Relaxed structures: Fm-3m Al(111) on P41212 SiO2(101)

6 cells of Al(111) on 1 of SiO2(101), with [1-21] along [010]; the film is strained by +1.7% and +0.2% in the plane and −0.6% along its normal. The learned potential PET-MAD placed the film on the substrate, for up to three pairs of terminations. DFT then relaxed up to 6 Å on each side of the interface, with the rest of the substrate held and the rest of the film rigid, and the same atoms of each slab alone.

The interface (Al36O40Si20), relaxed in r2SCAN+rVV10:
96
Lattice="4.9536 0 0 0 8.4577 0 0 0 46.08" pbc="T T F"
O 3.907 5.023 6.597
Si 4.208 5.911 7.812
O 3.921 7.579 7.75
O 0.823 5.942 8.352
O 2.117 0.856 8.562
O 4.556 1.629 8.562
Si 1.109 2.041 8.669
Si 3.637 0.254 8.798
O 1.571 3.469 9.014
O 3.326 5.465 9.173
Si 1.78 5.123 9.306
O 3.789 8.297 10.34
O 1.321 5.317 10.831
Si 3.987 0.318 11.878
O 3.653 1.9 11.88
O 0.569 0.077 12.309
Si 0.964 4.868 12.32
O 4.385 4.381 12.413
O 1.908 3.646 12.786
Si 3.441 3.158 12.88
O 3.046 7.95 12.89
O 1.174 6.131 13.299
Si 1.513 7.708 13.324
O 3.779 2.687 14.384
O 1.302 8.242 14.83
Si 3.989 3.22 15.891
O 3.651 4.797 15.915
O 0.569 2.978 16.325
Si 0.964 7.77 16.335
O 4.385 7.282 16.428
O 1.908 6.547 16.801
O 3.046 2.393 16.905
Si 3.441 6.06 16.895
O 1.174 0.575 17.314
Si 1.513 2.152 17.339
O 3.779 5.588 18.4
O 1.302 2.685 18.845
Si 3.989 6.121 19.906
O 3.651 7.698 19.93
O 0.569 5.88 20.34
O 4.385 1.726 20.444
Si 0.964 2.213 20.35
O 1.908 0.991 20.816
Si 3.441 0.503 20.91
O 3.046 5.295 20.92
O 1.181 3.47 21.328
Si 1.507 5.048 21.353
O 3.83 0.045 22.409
O 1.209 5.569 22.847
Si 4.033 0.569 23.92
O 3.656 2.119 24.022
Si 0.874 5.035 24.338
O 0.616 0.341 24.393
O 4.296 4.588 24.543
O 1.825 3.812 24.75
O 3.107 8.104 24.884
Si 3.36 3.339 25.1
O 1.148 6.335 25.282
Si 1.573 7.88 25.297
O 1.461 8.269 26.915
Al 3.42 2.749 27.547
Al 0.836 1.374 27.989
Al 0.872 4.123 28.109
Al 3.35 5.532 28.114
Al 0.786 6.861 28.099
Al 3.398 8.393 28.142
Al 2.486 1.319 30.318
Al 0 2.718 30.374
Al 2.503 4.1 30.364
Al 4.943 5.537 30.424
Al 2.487 6.954 30.373
Al 0.042 8.375 30.377
Al 4.165 1.311 32.636
Al 1.689 2.721 32.636
Al 4.165 4.131 32.636
Al 1.689 5.54 32.636
Al 4.165 6.95 32.636
Al 1.689 8.36 32.636
Al 0.863 1.311 34.92
Al 3.34 2.721 34.92
Al 0.863 4.131 34.92
Al 3.34 5.54 34.92
Al 0.863 6.95 34.92
Al 3.34 8.36 34.92
Al 2.51 1.307 37.2
Al 0.033 2.717 37.2
Al 2.51 4.126 37.2
Al 0.033 5.536 37.2
Al 2.51 6.945 37.2
Al 0.033 8.355 37.2
Al 4.157 1.301 39.505
Al 1.68 2.711 39.505
Al 4.157 4.12 39.505
Al 1.68 5.53 39.505
Al 4.157 6.94 39.505
Al 1.68 8.349 39.505

The strained slab of Fm-3m Al(111) alone (Al36), relaxed in r2SCAN+rVV10:
36
Lattice="4.9536 0 0 0 8.4577 0 0 0 25.6" pbc="T T F"
Al 0.785 1.304 7.087
Al 3.262 2.713 7.087
Al 0.785 4.123 7.087
Al 3.262 5.532 7.087
Al 0.785 6.942 7.087
Al 3.262 8.352 7.087
Al 2.451 1.304 9.421
Al 4.928 2.714 9.421
Al 2.451 4.124 9.421
Al 4.928 5.533 9.421
Al 2.451 6.943 9.421
Al 4.928 8.352 9.421
Al 4.105 1.304 11.658
Al 1.628 2.713 11.658
Al 4.105 4.123 11.658
Al 1.628 5.533 11.658
Al 4.105 6.942 11.658
Al 1.628 8.352 11.658
Al 0.802 1.304 13.942
Al 3.279 2.713 13.942
Al 0.802 4.123 13.942
Al 3.279 5.533 13.942
Al 0.802 6.942 13.942
Al 3.279 8.352 13.942
Al 2.449 1.299 16.222
Al 4.926 2.709 16.222
Al 2.449 4.119 16.222
Al 4.926 5.528 16.222
Al 2.449 6.938 16.222
Al 4.926 8.348 16.222
Al 4.096 1.294 18.527
Al 1.619 2.703 18.527
Al 4.096 4.113 18.527
Al 1.619 5.522 18.527
Al 4.096 6.932 18.527
Al 1.619 8.342 18.527
